Relaxed surfaces of SnBaO3 (Pm-3m)

Miller indices refer to the conventional cell with roughly a = 4.1 Å. A slab's termination, or an adsorbate's site, needn't be the most stable one. Unless it was free, the lattice is the bulk crystal's, which may come from another functional.

A (100) slab (4 Ba, 12 O and 4 Sn atoms), relaxed in r2SCAN with the first 10 atoms held:
20
Lattice="4.1311 0 0 0 4.1311 0 0 0 30.2587" pbc="T T F"
Sn 0 0 12.031
O 2.066 0 12.031
O 0 2.066 12.031
O 0 0 14.097
Ba 2.066 2.066 14.097
Sn 0 0 16.162
O 2.066 0 16.162
O 0 2.066 16.162
O 0 0 18.228
Ba 2.066 2.066 18.228
Sn 0 0 7.942
O 2.066 0 7.925
O 0 2.066 7.925
Ba 2.066 2.066 9.917
O 0 0 9.964
Sn 0 0 20.314
O 2.066 0 20.292
O 0 2.066 20.292
Ba 2.066 2.066 22.229
O 0 0 22.353

A (110) slab (10 Ba, 30 O and 10 Sn atoms), relaxed in r2SCAN:
50
Lattice="5.8422 0 0 0 8.2621 0 0 0 30.4055" pbc="T T F"
O 1.66 0 8.168
O 4.182 4.131 8.168
Ba 2.921 2.066 9.17
Ba 2.921 6.197 9.17
Sn 0.189 0 9.434
O 0 2.066 9.411
Sn 5.653 4.131 9.434
O 0 6.197 9.411
O 4.266 0 10.554
O 1.576 4.131 10.554
O 1.333 0 11.068
O 4.51 4.131 11.068
Sn 2.941 0 12.261
Ba 0 2.066 12.304
O 2.921 2.066 12.251
Sn 2.901 4.131 12.261
Ba 0 6.197 12.304
O 2.921 6.197 12.251
O 4.453 0 13.675
O 1.389 4.131 13.675
O 1.546 0 13.805
O 4.296 4.131 13.805
Sn 0.049 0 15.203
O 0 2.066 15.203
Ba 2.921 2.066 15.203
Sn 5.793 4.131 15.203
O 0 6.197 15.203
Ba 2.921 6.197 15.203
O 1.546 0 16.601
O 4.296 4.131 16.601
O 4.453 0 16.731
O 1.389 4.131 16.731
Sn 2.941 0 18.144
Ba 0 2.066 18.102
Sn 2.901 4.131 18.144
Ba 0 6.197 18.102
O 2.921 2.066 18.155
O 2.921 6.197 18.155
O 1.333 0 19.338
O 4.51 4.131 19.338
O 4.266 0 19.851
O 1.576 4.131 19.851
Sn 0.189 0 20.971
O 0 2.066 20.995
Sn 5.653 4.131 20.971
O 0 6.197 20.995
Ba 2.921 2.066 21.235
Ba 2.921 6.197 21.235
O 1.66 0 22.238
O 4.182 4.131 22.238

A (211) slab (7 Ba, 21 O and 7 Sn atoms), relaxed in r2SCAN:
35
Lattice="5.8422 0 0 0 7.1552 0 0 0 27.6055" pbc="T T F"
O 3.008 5.949 7.461
Ba 2.984 1.081 8.614
O 0.112 1.005 8.912
Sn 3.004 4.718 8.881
O 1.542 3.601 9.536
O 4.452 3.578 9.531
Sn 0.084 2.342 10.358
O 3.004 6.053 10.395
Ba 0.082 6.035 10.454
O 1.571 1.233 11.332
O 4.446 1.223 11.321
Sn 3.006 0.03 12.128
Ba 3.005 3.535 12.15
O 0.081 3.586 12.067
O 1.543 5.96 12.946
O 4.468 5.959 12.945
Ba 0.085 1.193 13.803
O 3.014 1.193 13.803
Sn 0.083 4.77 13.803
O 1.543 3.58 14.659
O 4.468 3.582 14.661
Sn 3.006 2.355 15.478
O 0.081 5.954 15.538
Ba 3.005 6.005 15.456
O 1.571 1.152 16.274
O 4.446 1.162 16.284
Sn 0.084 0.043 17.247
Ba 0.082 3.506 17.151
O 3.004 3.487 17.21
O 1.542 5.94 18.069
O 4.452 5.962 18.074
O 0.112 1.38 18.694
Sn 3.004 4.822 18.725
Ba 2.984 1.304 18.991
O 3.008 3.592 20.144

A (210) slab (12 Ba, 36 O and 12 Sn atoms), relaxed in r2SCAN:
60
Lattice="8.2621 0 0 0 9.2373 0 0 0 26.8848" pbc="T T F"
O 0.101 7.32 8.015
Ba 2.093 2.581 8.077
O 2.403 5.426 8.258
O 6.056 5.775 8.556
O 3.934 0.831 8.915
O 0.181 1.01 8.858
Sn 8.12 5.648 8.877
Sn 4.192 5.415 8.999
Ba 6.323 8.692 9.217
O 0.137 3.81 9.476
Ba 1.969 8.361 9.669
O 4.09 3.666 9.848
Sn 8.236 1.871 10.635
O 4.063 6.627 10.556
Sn 4.146 1.779 10.677
O 6.202 1.827 10.732
O 2.046 1.963 10.75
O 8.251 6.336 10.767
O 8.257 9.216 11.552
O 4.091 0.03 11.748
Ba 2.033 4.589 11.67
Ba 6.184 4.565 11.699
O 8.213 2.891 12.429
O 4.153 2.756 12.533
O 2.049 7.36 12.507
Sn 4.121 7.402 12.491
Sn 8.229 7.414 12.514
O 6.17 7.347 12.569
O 4.114 5.511 13.331
Ba 2.052 0.937 13.446
Ba 6.183 0.91 13.439
O 8.245 5.574 13.554
O 2.039 3.737 14.316
Sn 4.098 3.671 14.371
O 6.18 3.725 14.378
Sn 8.252 3.683 14.394
O 0.022 8.329 14.352
O 4.082 8.194 14.456
O 8.222 1.817 15.137
Ba 2.053 6.52 15.186
Ba 6.164 6.496 15.215
O 4.126 1.869 15.333
O 4.12 4.749 16.118
O 6.177 9.122 16.135
O 2.071 0.02 16.152
Sn 0.015 0.069 16.207
Sn 4.105 9.214 16.25
O 8.194 4.458 16.329
O 8.221 7.419 17.037
Ba 6.1 2.723 17.215
O 4.268 7.275 17.409
Ba 2.192 2.393 17.668
Sn 0.061 5.67 17.886
O 4.312 0.838 18.026
O 8.065 1.017 17.97
Sn 3.989 5.437 18.007
O 1.925 5.31 18.329
O 6.535 5.659 18.627
Ba 6.224 8.504 18.808
O 4.232 3.765 18.87
